Relaxed surfaces of Li2WReN4 (Pmma)

Miller indices refer to the conventional cell with roughly a = 10.4 Å, b = 2.9 Å, c = 4.9 Å. A slab's termination, or an adsorbate's site, needn't be the most stable one. Unless it was free, the lattice is the bulk crystal's, which may come from another functional.

A (100) slab (8 Li, 16 N, 4 Re and 4 W atoms), relaxed in RPBE:
32
Lattice="5.0099 0 0 0 5.781 0 0 0 25.5091" pbc="T T F"
Li 0.007 0.095 7.773
Li 2.506 4.243 7.77
N 4.182 1.446 8.84
N 1.651 2.892 8.842
N 4.177 4.36 8.794
N 1.666 5.759 8.795
Re 0.837 1.457 10.048
W 3.364 2.879 10.04
W 3.342 0.011 10.076
Re 0.818 4.322 10.069
N 4.192 1.449 11.312
N 1.664 2.891 11.302
N 4.173 4.332 11.287
N 1.658 5.776 11.284
Li 2.514 1.444 12.757
Li 0.005 2.887 12.756
Li 2.496 4.335 12.752
Li 5.005 5.777 12.753
N 3.346 0 14.207
N 0.837 1.442 14.222
N 3.352 2.885 14.226
N 0.818 4.339 14.198
Re 4.192 1.431 15.44
W 1.668 2.902 15.433
Re 4.173 4.348 15.461
W 1.646 5.77 15.469
N 3.359 0.002 16.667
N 0.833 1.469 16.715
N 3.344 2.868 16.714
N 0.828 4.337 16.669
Li 2.504 1.353 17.739
Li 5.003 2.985 17.736

A (100) slab with H added as an adsorbate (1 H, 16 Li, 32 N, 8 Re and 8 W atoms), relaxed in RPBE with the first 36 atoms held:
65
Lattice="5.0099 5.781 0 -5.0099 5.781 0 0 0 25.5091" pbc="T T F"
Li 0.007 0.095 6.523
Li -2.504 4.243 6.52
Li 2.506 4.243 6.52
Li 0.007 5.876 6.523
N -0.833 4.36 7.544
N -3.344 5.759 7.545
N 1.666 5.759 7.545
N -0.833 10.141 7.544
N -0.828 1.446 7.59
N 1.651 2.892 7.592
N -0.828 7.227 7.59
N 1.651 8.673 7.592
Re 0.837 1.457 8.798
W -1.646 2.879 8.79
Re 0.818 4.322 8.819
W -1.668 5.792 8.826
W 3.342 5.792 8.826
Re 0.837 7.238 8.798
W -1.646 8.66 8.79
Re 0.818 10.102 8.819
N -0.837 4.332 10.037
N -3.352 5.776 10.034
N 1.658 5.776 10.034
N -0.837 10.113 10.037
N -0.818 1.449 10.062
N 1.664 2.891 10.052
N -0.818 7.23 10.062
N 1.664 8.672 10.052
Li 0.005 2.887 11.506
Li -2.514 4.335 11.502
Li 2.496 4.335 11.502
Li -0.005 5.777 11.503
Li 5.005 5.777 11.503
Li -2.496 7.225 11.507
Li 2.514 7.225 11.507
Li 0.005 8.668 11.506
N 0.832 1.446 12.95
N 0.805 4.336 12.94
N -1.662 5.786 12.933
N -1.668 2.874 12.97
N 3.341 5.762 12.954
N 0.847 7.227 12.969
N -1.662 8.679 12.967
N 0.822 10.108 13.023
Re -0.826 1.417 14.188
W 1.655 2.902 14.176
Re -0.844 4.342 14.203
W -3.341 5.801 14.164
W 1.643 5.761 14.21
Re -0.823 7.22 14.18
W 1.686 8.654 14.193
Re -0.872 10.127 14.222
N 0.81 4.331 15.418
N -1.671 5.787 15.41
N 3.348 5.765 15.432
N 0.825 1.447 15.456
N -1.671 2.857 15.469
N 0.834 7.229 15.467
N -1.69 8.658 15.462
N 0.822 10.135 15.461
H 0.879 10.433 16.439
Li -0.008 2.971 16.47
Li 2.506 7.111 16.484
Li -2.521 7.155 16.45
Li -0.086 8.564 16.463

A (100) slab with Cl added as an adsorbate (1 Cl, 16 Li, 32 N, 8 Re and 8 W atoms), relaxed in RPBE with the first 36 atoms held:
65
Lattice="5.0099 5.781 0 -5.0099 5.781 0 0 0 25.5091" pbc="T T F"
Li 0.007 0.095 6.523
Li -2.504 4.243 6.52
Li 2.506 4.243 6.52
Li 0.007 5.876 6.523
N -0.833 4.36 7.544
N -3.344 5.759 7.545
N 1.666 5.759 7.545
N -0.833 10.141 7.544
N -0.828 1.446 7.59
N 1.651 2.892 7.592
N -0.828 7.227 7.59
N 1.651 8.673 7.592
Re 0.837 1.457 8.798
W -1.646 2.879 8.79
Re 0.818 4.322 8.819
W -1.668 5.792 8.826
W 3.342 5.792 8.826
Re 0.837 7.238 8.798
W -1.646 8.66 8.79
Re 0.818 10.102 8.819
N -0.837 4.332 10.037
N -3.352 5.776 10.034
N 1.658 5.776 10.034
N -0.837 10.113 10.037
N -0.818 1.449 10.062
N 1.664 2.891 10.052
N -0.818 7.23 10.062
N 1.664 8.672 10.052
Li 0.005 2.887 11.506
Li -2.514 4.335 11.502
Li 2.496 4.335 11.502
Li -0.005 5.777 11.503
Li 5.005 5.777 11.503
Li -2.496 7.225 11.507
Li 2.514 7.225 11.507
Li 0.005 8.668 11.506
N 0.839 7.207 12.935
N -1.682 8.674 12.925
N 0.837 10.14 12.932
N 0.82 1.441 12.977
N -1.656 2.893 12.962
N 0.818 4.342 12.974
N -1.674 5.777 12.959
N 3.334 5.787 12.957
Re -0.823 7.232 14.149
W 1.663 8.674 14.142
Re -0.825 10.115 14.147
Re -0.839 1.432 14.203
W 1.66 2.893 14.223
Re -0.839 4.351 14.205
W -3.361 5.784 14.283
W 1.65 5.781 14.281
N 0.816 1.46 15.432
N 0.813 4.324 15.43
N 3.381 5.743 15.41
N -1.628 5.824 15.412
N 0.813 7.263 15.409
N -1.632 8.674 15.398
N 0.813 10.085 15.407
N -1.692 2.892 15.451
Li -0.009 2.891 16.568
Li -0.851 7.225 16.814
Li 1.617 8.672 16.822
Li -0.847 10.122 16.814
Cl -0.025 8.673 18.511

A (100) slab with Cl added as an adsorbate (1 Cl, 16 Li, 32 N, 8 Re and 8 W atoms), relaxed in RPBE with the first 36 atoms held:
65
Lattice="5.0099 5.781 0 -5.0099 5.781 0 0 0 25.5091" pbc="T T F"
Li 0.007 0.095 6.523
Li -2.504 4.243 6.52
Li 2.506 4.243 6.52
Li 0.007 5.876 6.523
N -0.833 4.36 7.544
N -3.344 5.759 7.545
N 1.666 5.759 7.545
N -0.833 10.141 7.544
N -0.828 1.446 7.59
N 1.651 2.892 7.592
N -0.828 7.227 7.59
N 1.651 8.673 7.592
Re 0.837 1.457 8.798
W -1.646 2.879 8.79
Re 0.818 4.322 8.819
W -1.668 5.792 8.826
W 3.342 5.792 8.826
Re 0.837 7.238 8.798
W -1.646 8.66 8.79
Re 0.818 10.102 8.819
N -0.837 4.332 10.037
N -3.352 5.776 10.034
N 1.658 5.776 10.034
N -0.837 10.113 10.037
N -0.818 1.449 10.062
N 1.664 2.891 10.052
N -0.818 7.23 10.062
N 1.664 8.672 10.052
Li 0.005 2.887 11.506
Li -2.514 4.335 11.502
Li 2.496 4.335 11.502
Li -0.005 5.777 11.503
Li 5.005 5.777 11.503
Li -2.496 7.225 11.507
Li 2.514 7.225 11.507
Li 0.005 8.668 11.506
N 0.829 1.44 12.946
N 0.827 4.337 12.944
N -1.667 2.889 12.953
N -1.667 5.785 12.954
N 3.343 5.772 12.954
N 0.821 7.216 12.954
N -1.657 8.67 12.962
N 0.819 10.123 12.951
Re -0.83 1.435 14.179
W 1.677 2.889 14.221
Re -0.83 4.342 14.18
W -3.368 5.787 14.236
W 1.642 5.771 14.238
Re -0.831 7.215 14.215
W 1.66 8.669 14.169
Re -0.831 10.124 14.214
N 0.813 1.456 15.409
N -1.661 2.888 15.445
N 0.812 4.32 15.409
N -1.665 5.751 15.405
N 3.345 5.807 15.405
N 0.832 7.242 15.422
N -1.644 8.67 15.418
N 0.833 10.098 15.421
Li 0.094 2.889 16.587
Li -2.614 4.406 16.743
Li 2.397 7.152 16.743
Li -0.018 8.67 16.742
Cl 1.737 8.669 18.446

A (100) slab (16 Li, 32 N, 8 Re and 8 W atoms), relaxed in RPBE with the first 36 atoms held:
64
Lattice="5.0099 5.781 0 -5.0099 5.781 0 0 0 25.5091" pbc="T T F"
Li 0.007 0.095 6.523
Li -2.504 4.243 6.52
Li 2.506 4.243 6.52
Li 0.007 5.876 6.523
N -0.833 4.36 7.544
N -3.344 5.759 7.545
N 1.666 5.759 7.545
N -0.833 10.141 7.544
N -0.828 1.446 7.59
N 1.651 2.892 7.592
N -0.828 7.227 7.59
N 1.651 8.673 7.592
Re 0.837 1.457 8.798
W -1.646 2.879 8.79
Re 0.818 4.322 8.819
W -1.668 5.792 8.826
W 3.342 5.792 8.826
Re 0.837 7.238 8.798
W -1.646 8.66 8.79
Re 0.818 10.102 8.819
N -0.837 4.332 10.037
N -3.352 5.776 10.034
N 1.658 5.776 10.034
N -0.837 10.113 10.037
N -0.818 1.449 10.062
N 1.664 2.891 10.052
N -0.818 7.23 10.062
N 1.664 8.672 10.052
Li 0.005 2.887 11.506
Li -2.514 4.335 11.502
Li 2.496 4.335 11.502
Li -0.005 5.777 11.503
Li 5.005 5.777 11.503
Li -2.496 7.225 11.507
Li 2.514 7.225 11.507
Li 0.005 8.668 11.506
N -1.681 8.669 12.948
N 0.825 1.441 12.98
N -1.654 2.889 12.961
N 0.824 4.335 12.977
N -1.676 5.775 12.958
N 3.334 5.782 12.958
N 0.842 7.201 12.955
N 0.841 10.137 12.953
W 1.659 8.669 14.126
Re -0.832 1.425 14.199
W 1.661 2.888 14.227
Re -0.833 4.352 14.199
Re -0.827 7.228 14.151
Re -0.828 10.11 14.151
W -3.358 5.785 14.264
W 1.653 5.772 14.263
N 0.819 1.446 15.446
N -1.691 2.888 15.444
N 0.819 4.33 15.444
N -1.635 5.805 15.42
N 3.374 5.752 15.42
N -1.618 8.669 15.449
N 0.809 7.267 15.455
N 0.808 10.071 15.454
Li -0.005 2.888 16.485
Li -0.873 7.108 16.631
Li 1.749 8.668 16.629
Li -0.873 10.231 16.631
